Relaxed point defects in Ta12MoO33 (C2)

Each is one defect in a periodic cell, named by the atoms that it adds and removes. Nearby atoms may have rearranged, and its site needn't be the most stable one. Unless it was free, the lattice is the bulk crystal's, which may come from another functional.

O in place of one Ta atom (Mo3O100Ta35, charge +1, atomic moments summing to 1.6 μB), loosely relaxed in r2SCAN:
138
Lattice="0 11.4629 0 -11.1907 5.7315 -0.001 1.3847 5.7315 14.8555" pbc="T T T"
Mo -0.004 0.945 0.011
Mo -0.006 4.769 0.011
Mo 0.001 8.581 0.005
O -3.449 1.897 0.12
O -3.45 9.561 0.126
O -9.71 5.736 0.237
O -3.43 5.726 0.184
O -9.711 9.561 0.202
O -9.706 13.365 0.191
Ta -3.426 3.796 0.695
Ta -3.429 7.641 0.685
Ta -3.429 11.454 0.673
O -5.209 3.809 1.234
O -5.208 7.649 1.236
O -5.226 11.466 1.22
O -0.214 1.92 1.458
O -7.155 5.716 1.539
O -0.211 5.737 1.46
O -7.197 9.529 1.496
O -0.207 9.548 1.458
O -7.194 13.36 1.491
Ta -7.046 11.436 1.937
Ta -6.99 7.621 2.076
Ta -7 15.256 2.051
O -2.618 3.809 2.34
O -2.62 7.672 2.332
O -2.661 11.47 2.327
O -8.9 7.63 2.6
O -8.905 11.468 2.581
O -8.899 15.287 2.598
O 0.107 3.828 3.432
Ta -10.555 7.655 3.447
O 0.104 7.651 3.441
O 0.088 11.471 3.423
Ta -10.555 15.301 3.45
Ta -10.55 11.479 3.47
O -6.407 11.371 3.694
O -6.36 15.152 3.743
O -6.358 7.662 3.765
O -1.504 5.736 4.013
O -1.514 9.553 4.018
O -1.517 13.375 4.014
Ta -2.016 3.815 4.275
Ta -2.028 7.639 4.266
Ta -2.021 11.457 4.293
O -3.752 7.591 4.861
O -3.765 11.406 4.878
O -3.742 15.249 4.871
O -9.967 7.655 5.183
O -9.918 11.473 5.18
O -9.957 15.301 5.179
Ta -5.69 11.366 5.446
O -5.64 5.651 5.499
O -5.553 13.279 5.592
Ta -5.603 15.193 5.647
Ta -5.584 7.542 5.711
O -5.53 9.503 5.67
O -1.201 3.838 5.997
O -1.237 7.649 6.013
O -1.237 11.478 5.993
O -7.461 7.648 6.332
O -7.454 15.198 6.328
O -7.417 11.418 6.386
Ta -9.156 15.287 7.036
Ta -9.166 19.106 7.03
Ta -9.149 11.468 7.084
O -9.696 13.377 7.145
O -9.604 17.204 7.124
O -9.692 9.568 7.153
O -4.886 7.418 7.486
O -4.895 15.192 7.474
O -4.822 11.791 7.568
O -0.124 5.761 7.717
O -0.074 9.549 7.697
O -0.117 13.4 7.72
Ta -0.637 3.84 7.837
Ta -0.648 7.681 7.835
Ta -0.666 11.464 7.868
O -4.615 9.746 8.261
O -4.465 10.985 8.529
O -2.339 15.377 8.531
O -2.364 7.809 8.563
O -2.234 11.339 8.622
O -8.614 11.483 8.878
O -8.577 15.298 8.865
O -8.557 19.132 8.864
Ta -4.2 15.225 9.208
Ta -4.181 7.507 9.267
O -4.113 13.327 9.454
O -4.085 17.207 9.566
O 0.157 7.66 9.68
O 0.267 11.486 9.664
O 0.16 15.303 9.685
O -6.004 7.83 10.008
O -6.041 15.368 10.014
O -6.089 11.398 10.101
Ta -7.741 11.487 10.628
Ta -7.774 15.317 10.598
Ta -7.764 19.168 10.588
O -8.314 9.567 10.875
O -8.29 13.415 10.86
O -8.259 17.237 10.851
O -3.45 7.949 11.108
O -3.422 11.317 11.133
O -3.436 15.104 11.128
Ta 0.758 7.676 11.411
Ta 0.783 11.503 11.401
O -9.887 15.318 11.441
Ta 0.746 15.323 11.42
O -9.881 19.131 11.44
O -9.981 11.492 11.474
O -0.956 11.475 12.161
O -0.911 7.673 12.253
O -0.907 15.267 12.275
O -7.184 15.29 12.541
O -7.167 19.105 12.529
O -7.237 11.471 12.6
Ta -2.796 7.68 12.804
Ta -2.799 15.268 12.818
Ta -2.776 11.452 12.883
O -2.65 17.207 13.265
O -2.599 9.552 13.414
O -9.602 13.384 13.421
O -2.62 13.365 13.389
O -9.639 17.211 13.411
O -9.601 21.029 13.421
O -4.617 11.451 13.527
O -4.601 15.285 13.637
O -4.596 19.101 13.62
Ta -6.394 11.444 14.203
Ta -6.376 15.24 14.18
Ta -6.372 19.1 14.175
O -0.098 9.549 14.672
O -6.357 13.351 14.726
O -0.103 13.377 14.659
O -6.36 17.18 14.734
O -0.105 17.198 14.665
O -6.359 21.006 14.729

O in place of one Ta atom (Mo3O100Ta35, charge +3, atomic moments summing to 1.7 μB), loosely relaxed in r2SCAN:
138
Lattice="0 11.4629 0 -11.1907 5.7315 -0.001 1.3847 5.7315 14.8555" pbc="T T T"
O -3.456 1.901 0.096
O -3.456 9.566 0.099
O -9.736 5.733 0.152
O -3.411 5.735 0.238
O -9.738 9.56 0.172
O -9.738 13.381 0.174
Ta -3.435 11.455 0.639
Ta -3.434 3.818 0.658
Ta -3.436 7.63 0.67
O -5.212 3.8 1.227
O -5.214 7.671 1.232
O -5.232 11.467 1.189
O -0.197 1.913 1.456
O -0.192 5.745 1.455
O -7.215 9.537 1.461
O -0.202 9.573 1.461
O -7.213 13.377 1.466
O -7.166 5.726 1.558
Ta -7.056 11.455 1.86
Ta -6.98 7.639 2.064
Ta -6.975 15.269 2.065
O -2.617 3.794 2.318
O -2.617 7.7 2.328
O -2.661 11.471 2.315
O -8.888 7.645 2.612
O -8.89 11.465 2.595
O -8.887 15.289 2.611
O 0.109 3.834 3.439
Ta -10.546 7.662 3.435
O 0.109 7.655 3.435
Ta -10.549 11.483 3.435
O 0.093 11.475 3.435
Ta -10.541 15.305 3.435
O -6.374 11.441 3.638
O -6.342 7.757 3.764
O -6.34 15.134 3.764
O -1.508 5.74 3.999
O -1.503 9.572 4.036
O -1.507 13.383 4.002
Ta -2.022 3.823 4.228
Ta -2.02 7.655 4.234
Ta -2.023 11.474 4.229
O -3.746 15.248 4.847
O -3.74 7.65 4.867
O -3.742 11.452 4.869
O -9.98 7.632 5.194
O -9.928 11.462 5.182
O -9.966 15.292 5.191
Ta -5.673 11.437 5.345
O -5.624 5.711 5.531
Ta -5.563 7.632 5.662
Ta -5.557 15.245 5.668
O -5.488 9.606 5.804
O -5.494 13.274 5.813
O -1.232 3.836 6.003
O -1.204 7.628 5.988
O -1.232 11.535 6.004
O -7.456 7.672 6.3
O -7.422 11.429 6.3
O -7.447 15.201 6.312
Ta -9.117 11.429 6.995
Ta -9.136 15.212 7
Ta -9.139 19.123 7
O -9.674 9.547 7.161
O -9.659 13.327 7.163
O -9.716 17.172 7.156
O -4.919 7.53 7.491
O -4.892 15.363 7.48
O -0.111 5.696 7.721
O -0.095 9.51 7.69
O -0.111 13.365 7.719
Ta -0.681 3.776 7.823
Ta -0.651 7.582 7.807
Ta -0.491 11.42 7.75
O -2.508 11.086 8.161
O -2.356 7.56 8.527
O -2.386 15.079 8.562
O -8.373 11.461 8.828
O -8.589 15.305 8.843
O -8.575 19.086 8.839
O -4.041 9.718 8.939
O -5.518 12.267 8.945
O -4.479 13.057 8.926
Ta -4.206 7.545 9.228
O -2.811 10.18 9.158
Ta -4.229 15.29 9.244
O -4.167 17.139 9.488
O 0.138 7.647 9.661
O -0.069 11.472 9.677
O 0.148 15.321 9.658
O -6.02 7.801 9.995
O -6.06 15.162 9.997
O -5.993 12.085 10.268
Ta -7.807 15.319 10.584
Ta -7.779 19.149 10.574
Ta -7.917 11.526 10.654
O -8.293 9.58 10.815
O -8.266 17.226 10.798
O -8.39 13.427 10.85
O -3.463 7.826 11.088
O -3.479 15.028 11.1
O -3.421 11.533 11.153
Ta 0.698 7.718 11.405
O -9.868 11.496 11.377
Ta 0.684 11.512 11.402
O -9.952 15.341 11.382
Ta 0.712 15.297 11.404
O -9.921 19.129 11.368
O -0.945 7.638 12.241
O -0.94 15.316 12.218
O -0.885 11.498 12.31
O -7.116 11.444 12.475
O -7.224 15.283 12.511
O -7.215 19.119 12.508
Ta -2.844 7.671 12.811
Ta -2.844 11.477 12.779
Ta -2.847 15.251 12.812
O -2.674 17.194 13.28
O -2.633 9.548 13.363
O -9.631 13.386 13.369
O -2.624 13.392 13.391
O -9.605 17.21 13.357
O -9.624 21.033 13.363
O -4.644 15.296 13.599
O -4.642 19.098 13.604
O -4.61 11.467 13.693
Ta -6.372 11.445 14.183
Ta -6.417 15.231 14.162
Ta -6.413 19.127 14.161
O -0.092 9.564 14.645
O -0.106 17.201 14.648
O -6.396 13.356 14.719
O -0.093 13.396 14.659
O -6.392 17.19 14.725
O -6.39 21.016 14.726
Mo 1.37 6.695 14.839
Mo 1.371 10.53 14.832
Mo 1.373 14.353 14.845

O in place of one Ta atom (Mo3O100Ta35, charge -1), loosely relaxed in r2SCAN:
138
Lattice="0 11.4629 0 -11.1907 5.7315 -0.001 1.3847 5.7315 14.8555" pbc="T T T"
Mo -0.027 4.737 -0.001
O -3.461 5.73 0.131
O -3.454 9.525 0.125
O -3.468 1.898 0.151
O -9.727 9.523 0.195
O -9.714 13.375 0.216
O -9.692 5.777 0.264
Ta -3.32 7.619 0.633
Ta -3.477 3.803 0.669
Ta -3.456 11.432 0.668
O -5.257 3.837 1.208
O -5.142 7.644 1.229
O -5.254 11.422 1.198
O -0.383 1.936 1.296
O -0.224 5.753 1.414
O -0.23 9.539 1.424
O -7.228 9.517 1.538
O -7.202 13.364 1.523
O -7.216 5.755 1.556
Ta -6.842 7.637 1.971
Ta -7.038 11.442 2.066
Ta -7.054 15.291 2.072
O -2.661 3.87 2.297
O -2.603 7.64 2.297
O -2.669 11.404 2.31
O -9.122 7.647 2.395
O -8.925 11.422 2.588
O -8.931 15.303 2.592
O 0.047 7.649 3.418
O -0.025 3.943 3.462
O -9.831 7.667 3.498
O -0.029 11.361 3.457
Ta -10.604 11.461 3.451
Ta -10.611 15.313 3.463
O -6.455 7.646 3.719
O -6.374 11.472 3.729
O -6.382 15.267 3.732
O -1.54 5.794 4.014
O -1.538 9.498 4.016
O -1.854 13.376 4.078
Ta -1.926 3.795 4.193
Ta -1.93 11.495 4.206
Ta -2.047 7.645 4.288
O -9.135 7.695 4.57
O -3.714 4.001 4.823
O -3.812 7.648 4.817
O -3.715 11.284 4.836
O -9.961 11.514 5.193
O -9.969 15.256 5.201
O -5.749 5.74 5.499
O -5.76 9.542 5.507
O -5.516 13.372 5.454
Ta -5.475 11.451 5.607
Ta -5.47 15.294 5.601
Ta -5.616 7.641 5.67
O -1.227 3.831 6.002
O -1.251 7.646 6.038
O -1.225 11.459 6.008
O -7.426 11.536 6.334
O -7.425 15.22 6.338
O -7.492 7.635 6.433
O -9.668 9.528 7.05
Ta -9.113 11.477 6.97
Ta -9.11 15.28 6.976
O -9.671 17.229 7.054
O -9.655 13.38 7.181
Ta -9.126 19.109 7.253
O -4.872 7.638 7.425
O -4.869 11.443 7.422
O -4.859 15.301 7.415
O -0.073 13.378 7.643
O -0.108 5.73 7.73
O -0.11 9.563 7.734
Ta -0.641 3.842 7.793
Ta -0.619 7.647 7.845
Ta -0.641 11.451 7.805
O -2.308 7.645 8.58
O -2.311 11.469 8.564
O -2.308 15.284 8.558
O -8.608 11.398 8.857
O -8.609 15.365 8.86
O -8.607 19.113 8.979
Ta -4.188 7.641 9.2
Ta -4.209 11.463 9.192
Ta -4.206 15.284 9.187
O -4.182 9.549 9.392
O -4.177 13.374 9.371
O -4.179 17.196 9.394
O 0.187 7.647 9.685
O 0.203 11.529 9.663
O 0.207 15.227 9.658
O -6.062 7.643 10.04
O -6.072 11.473 9.999
O -6.069 15.288 9.992
Ta -7.801 11.468 10.568
Ta -7.796 15.3 10.57
O -8.298 13.384 10.815
Ta -7.725 19.109 10.761
O -8.275 9.548 10.884
O -8.273 17.213 10.888
O -3.482 11.462 11.149
O -3.456 15.272 11.141
O -3.471 7.638 11.159
Ta 0.755 7.662 11.438
O -9.92 11.463 11.41
Ta 0.718 11.486 11.423
O -9.922 15.305 11.42
Ta 0.738 15.295 11.406
O -9.898 19.114 11.502
O -0.937 11.457 12.241
O -0.912 15.277 12.247
O -0.918 7.644 12.253
O -7.218 11.475 12.54
O -7.194 15.269 12.532
O -7.163 19.111 12.612
Ta -2.799 7.631 12.823
Ta -2.874 11.456 12.836
Ta -2.832 15.271 12.822
O -2.658 9.543 13.348
O -2.637 13.363 13.336
O -2.649 17.183 13.337
O -9.631 13.366 13.369
O -9.598 17.172 13.406
O -9.57 21.053 13.411
O -4.646 11.469 13.672
O -4.621 15.27 13.656
O -4.596 19.096 13.686
Ta -6.463 11.45 14.203
Ta -6.413 15.263 14.186
Ta -6.335 19.087 14.281
O -0.156 9.59 14.614
O -0.096 13.365 14.59
O -0.163 17.142 14.636
O -6.391 17.173 14.734
O -6.392 21.015 14.744
O -6.367 13.37 14.752
Mo -9.794 20.051 14.837
Mo 1.321 6.657 14.852

O in place of one Ta atom (Mo3O100Ta35, charge -3), loosely relaxed in r2SCAN:
138
Lattice="0 11.4629 0 -11.1907 5.7315 -0.001 1.3847 5.7315 14.8555" pbc="T T T"
Mo -0.01 0.931 0.019
Mo -0.019 4.752 0.005
O -3.461 1.904 0.126
O -3.477 5.73 0.127
O -3.466 9.539 0.121
O -9.723 13.356 0.146
O -9.68 5.718 0.238
O -9.713 9.563 0.193
Ta -3.478 3.809 0.661
Ta -3.47 7.629 0.676
Ta -3.458 11.443 0.664
O -5.253 3.796 1.182
O -5.244 7.648 1.21
O -5.255 11.467 1.166
O -0.209 1.969 1.325
O -0.217 5.793 1.4
O -0.228 9.5 1.422
O -7.17 5.717 1.498
O -7.195 9.543 1.494
O -7.219 13.362 1.482
Ta -7.05 11.45 2.033
Ta -7.064 15.276 2.039
Ta -7.034 7.628 2.086
O -2.687 3.865 2.302
O -2.678 7.65 2.318
O -2.713 11.417 2.326
O -8.925 11.447 2.579
O -8.931 15.291 2.576
O -8.782 7.612 2.842
O -0.084 3.985 3.396
O 0.05 7.655 3.42
O -0.083 11.337 3.384
Ta -10.611 11.461 3.443
Ta -10.616 15.326 3.447
O -6.263 7.639 3.718
O -9.894 7.696 3.723
O -6.363 11.468 3.7
O -6.377 15.268 3.705
O -1.56 5.808 4.024
O -1.548 9.5 4.029
O -1.878 13.382 4.093
Ta -1.915 3.804 4.186
Ta -1.92 11.5 4.197
Ta -2.037 7.652 4.279
O -3.717 4.011 4.824
O -3.711 11.28 4.849
O -3.764 7.652 4.876
O -9.502 7.624 5.073
O -9.97 11.488 5.189
O -9.972 15.288 5.192
O -5.54 13.373 5.446
O -5.75 5.738 5.512
O -5.756 9.547 5.513
Ta -5.483 11.449 5.581
Ta -5.479 15.298 5.575
Ta -5.584 7.643 5.665
O -1.203 3.839 5.991
O -1.231 7.649 6.042
O -1.192 11.456 5.994
O -7.434 11.519 6.312
O -7.431 15.232 6.316
O -7.347 7.639 6.558
Ta -9.116 11.471 6.973
Ta -9.113 15.28 6.976
Ta -9.129 19.105 6.969
O -9.661 9.563 7.13
O -9.666 13.378 7.157
O -9.657 17.187 7.151
O -4.754 7.641 7.401
O -4.882 11.457 7.412
O -4.872 15.288 7.405
O -0.081 13.376 7.643
O -0.106 5.731 7.733
O -0.107 9.559 7.738
Ta -0.615 3.828 7.788
Ta -0.609 7.645 7.839
Ta -0.614 11.461 7.796
O -2.306 11.475 8.533
O -2.303 15.273 8.535
O -2.277 7.643 8.612
O -8.58 11.464 8.856
O -8.578 15.288 8.86
O -8.649 19.119 8.864
Ta -4.179 7.642 9.189
Ta -4.194 11.463 9.168
Ta -4.192 15.283 9.164
O -4.168 9.554 9.383
O -4.178 13.374 9.368
O -4.166 17.191 9.381
O 0.216 7.644 9.69
O 0.176 11.505 9.675
O 0.182 15.251 9.667
O -6.074 7.643 9.941
O -6.051 11.464 10
O -6.048 15.293 9.999
Ta -7.781 11.47 10.573
Ta -7.778 15.292 10.574
Ta -7.791 19.109 10.555
O -8.284 9.557 10.847
O -8.275 13.38 10.847
O -8.283 17.202 10.844
O -3.455 7.638 11.147
O -3.443 11.468 11.126
O -3.434 15.274 11.123
Ta 0.766 7.659 11.444
O -9.908 11.463 11.416
Ta 0.737 11.48 11.417
O -9.909 15.3 11.424
Ta 0.75 15.297 11.404
O -9.898 19.111 11.46
O -0.908 7.644 12.248
O -0.906 15.279 12.243
O -0.916 11.461 12.252
O -7.193 11.469 12.531
O -7.184 15.272 12.533
O -7.158 19.106 12.501
Ta -2.809 7.635 12.823
Ta -2.845 11.461 12.819
Ta -2.816 15.275 12.808
O -2.639 9.549 13.328
O -2.637 13.368 13.328
O -2.63 17.184 13.322
O -9.606 13.361 13.382
O -9.611 17.176 13.398
O -9.619 21.04 13.401
O -4.627 11.468 13.634
O -4.611 15.269 13.625
O -4.601 19.095 13.639
Ta -6.428 11.446 14.202
Ta -6.39 15.256 14.191
Ta -6.385 19.083 14.171
O -0.134 9.575 14.641
O -0.132 13.365 14.618
O -6.397 13.365 14.739
O -6.387 17.181 14.689
O -0.141 17.187 14.696
O -6.387 20.999 14.693
Mo 1.36 14.291 14.825

O in place of one Ta atom (Mo3O100Ta35, charge -5), loosely relaxed in r2SCAN:
138
Lattice="0 11.4629 0 -11.1907 5.7315 -0.001 1.3847 5.7315 14.8555" pbc="T T T"
Mo -0.002 0.937 0.022
O -3.435 5.719 0.104
O -3.423 9.543 0.098
O -3.392 1.901 0.168
O -9.658 5.741 0.246
O -9.692 9.543 0.186
O -9.69 13.349 0.161
Ta -3.412 3.814 0.7
Ta -3.478 7.627 0.67
Ta -3.393 11.434 0.699
O -5.205 7.641 1.134
O -5.197 3.787 1.208
O -5.198 11.468 1.189
O -0.309 1.962 1.317
O -0.178 5.789 1.396
O -0.197 9.502 1.419
O -7.148 5.684 1.461
O -7.173 9.578 1.452
O -7.169 13.362 1.472
Ta -7.008 11.455 2.032
Ta -7.023 15.274 2.04
Ta -7.201 7.631 2.071
O -2.585 3.958 2.303
O -2.653 7.646 2.321
O -2.605 11.318 2.321
O -8.849 7.613 2.61
O -8.888 11.481 2.586
O -8.897 15.248 2.586
O -0.024 11.345 3.341
O -0.008 3.963 3.359
O 0.084 7.651 3.401
Ta -10.585 11.466 3.45
Ta -10.596 15.311 3.452
O -6.27 7.646 3.69
O -6.316 11.45 3.702
O -6.324 15.288 3.707
O -2.528 13.379 3.877
O -1.495 5.788 4.039
O -1.492 9.51 4.048
Ta -1.752 3.642 4.208
Ta -2.033 7.646 4.244
Ta -1.764 11.652 4.218
O -3.617 4.086 4.849
O -0.514 13.38 4.785
O -3.752 7.645 4.899
O -3.619 11.204 4.862
O -9.933 11.483 5.191
O -9.939 15.291 5.192
O -10.361 7.647 5.284
O -5.445 13.375 5.43
Ta -5.655 7.644 5.545
Ta -5.346 11.446 5.539
Ta -5.341 15.306 5.533
O -5.737 5.73 5.569
O -5.738 9.557 5.575
O -1.183 7.646 6.025
O -1.237 3.969 6.06
O -1.235 11.329 6.065
O -7.602 7.644 6.151
O -7.387 11.54 6.322
O -7.387 15.215 6.323
Ta -9.278 19.11 6.876
Ta -9.062 11.483 6.968
Ta -9.062 15.275 6.968
O -9.662 9.585 7.154
O -9.63 13.38 7.154
O -9.662 17.174 7.161
O -4.954 7.642 7.412
O -4.827 11.488 7.414
O -4.821 15.263 7.408
Ta -0.614 3.862 7.826
O -0.073 5.757 7.78
Ta -0.613 7.647 7.813
O -0.075 9.537 7.781
Ta -0.613 11.432 7.833
O -0.173 13.379 7.762
O -2.32 7.646 8.531
O -2.289 11.436 8.601
O -2.288 15.317 8.596
O -8.618 19.113 8.779
O -8.545 11.478 8.864
O -8.547 15.283 8.865
Ta -4.217 7.643 9.119
Ta -4.185 11.462 9.176
Ta -4.184 15.288 9.172
O -4.193 9.551 9.373
O -4.153 13.376 9.392
O -4.189 17.199 9.374
O 0.186 7.649 9.711
O 0.205 11.463 9.701
O 0.209 15.293 9.694
O -6.072 7.645 9.964
O -6.032 11.478 10.02
O -6.031 15.284 10.016
Ta -7.815 19.111 10.484
Ta -7.767 11.475 10.582
Ta -7.766 15.294 10.581
O -8.271 9.557 10.823
O -8.271 17.205 10.824
O -8.26 13.383 10.854
O -3.425 7.64 11.127
O -3.416 11.445 11.139
O -3.402 15.293 11.132
Ta 0.774 7.661 11.445
O -9.879 11.472 11.43
Ta 0.761 11.476 11.438
O -9.879 15.297 11.441
Ta 0.779 15.306 11.425
O -9.885 19.113 11.434
O -0.886 7.644 12.267
O -0.888 11.455 12.266
O -0.872 15.286 12.261
O -7.184 11.453 12.536
O -7.166 15.291 12.535
O -7.16 19.104 12.479
Ta -2.801 7.634 12.808
Ta -2.827 11.447 12.838
Ta -2.788 15.285 12.822
O -2.615 9.536 13.332
O -2.611 13.366 13.312
O -2.607 17.194 13.322
O -9.586 13.369 13.389
O -9.55 17.187 13.392
O -9.551 21.033 13.388
O -4.612 11.449 13.622
O -4.587 15.287 13.611
O -4.588 19.095 13.624
Ta -6.382 19.082 14.137
Ta -6.412 11.438 14.212
Ta -6.359 15.265 14.195
O -0.093 9.594 14.607
O -0.071 13.365 14.593
O -0.096 17.154 14.643
O -6.354 13.366 14.692
O -6.368 17.191 14.672
O -6.373 20.988 14.678
Mo -9.791 20.026 14.822
Mo -9.787 16.22 14.853

O in place of one Ta atom (Mo3O100Ta35, charge -2, atomic moments summing to 0.9 μB), loosely relaxed in r2SCAN:
138
Lattice="0 11.4629 0 -11.1907 5.7315 -0.001 1.3847 5.7315 14.8555" pbc="T T T"
Mo -0.043 0.927 0.004
O -3.458 1.901 0.128
O -3.479 5.731 0.124
O -3.473 9.533 0.118
O -9.686 5.749 0.237
O -9.723 9.537 0.188
O -9.725 13.367 0.173
Ta -3.48 3.807 0.659
Ta -3.429 7.626 0.66
Ta -3.46 11.438 0.661
O -5.251 3.797 1.194
O -5.214 7.642 1.24
O -5.254 11.452 1.183
O -0.322 1.947 1.306
O -0.219 5.769 1.405
O -0.226 9.53 1.422
O -7.164 5.726 1.509
O -7.212 9.53 1.519
O -7.214 13.362 1.495
Ta -6.981 7.63 2.042
Ta -7.047 11.443 2.05
Ta -7.06 15.288 2.053
O -2.668 3.875 2.292
O -2.646 7.651 2.304
O -2.686 11.415 2.312
O -8.978 7.515 2.546
O -8.923 11.448 2.584
O -8.928 15.295 2.583
O -0.056 3.979 3.445
O 0.039 7.661 3.417
O -0.052 11.357 3.439
Ta -10.611 11.474 3.441
Ta -10.615 15.327 3.45
O -9.693 7.72 3.733
O -6.436 7.676 3.745
O -6.369 11.473 3.716
O -6.379 15.274 3.717
O -1.553 5.814 4.02
O -1.544 9.505 4.023
O -1.87 13.388 4.085
Ta -1.912 3.809 4.177
Ta -1.915 11.507 4.192
Ta -2.051 7.658 4.277
O -3.715 4.034 4.815
O -8.997 7.372 4.803
O -3.809 7.659 4.816
O -3.709 11.282 4.836
O -9.964 11.52 5.187
O -9.971 15.264 5.195
O -5.511 13.385 5.449
O -5.768 5.755 5.5
O -5.758 9.554 5.52
Ta -5.464 11.463 5.585
Ta -5.462 15.312 5.576
Ta -5.595 7.655 5.682
O -1.226 3.841 5.996
O -1.264 7.652 6.047
O -1.21 11.463 6
O -7.426 11.547 6.318
O -7.423 15.222 6.324
O -7.378 7.664 6.606
O -9.662 9.528 7.033
Ta -9.109 11.479 6.959
Ta -9.106 15.28 6.965
O -9.657 17.219 7.088
O -9.655 13.379 7.174
Ta -9.106 19.11 7.19
O -4.767 7.637 7.403
O -4.871 11.456 7.411
O -4.862 15.314 7.403
O -0.076 13.379 7.628
O -0.102 5.728 7.723
O -0.106 9.562 7.731
Ta -0.635 3.836 7.787
Ta -0.608 7.646 7.839
Ta -0.63 11.456 7.798
O -2.308 11.471 8.547
O -2.305 15.284 8.549
O -2.278 7.644 8.619
O -8.598 11.4 8.846
O -8.598 15.342 8.854
O -8.682 19.12 8.967
Ta -4.17 7.645 9.196
Ta -4.205 11.468 9.176
Ta -4.205 15.289 9.171
O -4.186 9.555 9.384
O -4.181 13.379 9.36
O -4.179 17.198 9.393
O 0.207 15.234 9.649
O 0.211 7.642 9.681
O 0.195 11.522 9.663
O -6.083 7.645 9.964
O -6.066 11.475 9.989
O -6.064 15.289 9.985
Ta -7.794 11.467 10.562
Ta -7.792 15.295 10.564
Ta -7.742 19.109 10.701
O -8.288 13.38 10.816
O -8.275 9.549 10.871
O -8.274 17.209 10.869
O -3.464 11.469 11.13
O -3.454 15.273 11.127
O -3.483 7.646 11.159
Ta 0.76 7.659 11.438
O -9.916 11.461 11.406
Ta 0.723 11.484 11.418
O -9.916 15.302 11.417
Ta 0.739 15.293 11.4
O -9.901 19.112 11.491
O -0.921 7.642 12.234
O -0.932 11.457 12.239
O -0.917 15.28 12.23
O -7.207 11.469 12.525
O -7.191 15.268 12.526
O -7.154 19.106 12.564
Ta -2.805 7.634 12.822
Ta -2.867 11.46 12.823
Ta -2.832 15.273 12.81
O -2.651 9.547 13.335
O -2.644 13.366 13.33
O -2.643 17.183 13.325
O -9.625 13.362 13.369
O -9.604 17.174 13.397
O -9.601 21.043 13.397
O -4.642 11.464 13.639
O -4.622 15.273 13.634
O -4.601 19.092 13.666
Ta -6.452 11.448 14.195
Ta -6.407 15.255 14.182
Ta -6.353 19.082 14.246
O -0.146 9.587 14.617
O -0.123 13.373 14.612
O -6.386 13.365 14.734
O -6.393 17.173 14.716
O -0.153 17.156 14.654
O -6.391 21.006 14.717
Mo 1.369 14.309 14.829
Mo 1.361 10.476 14.852
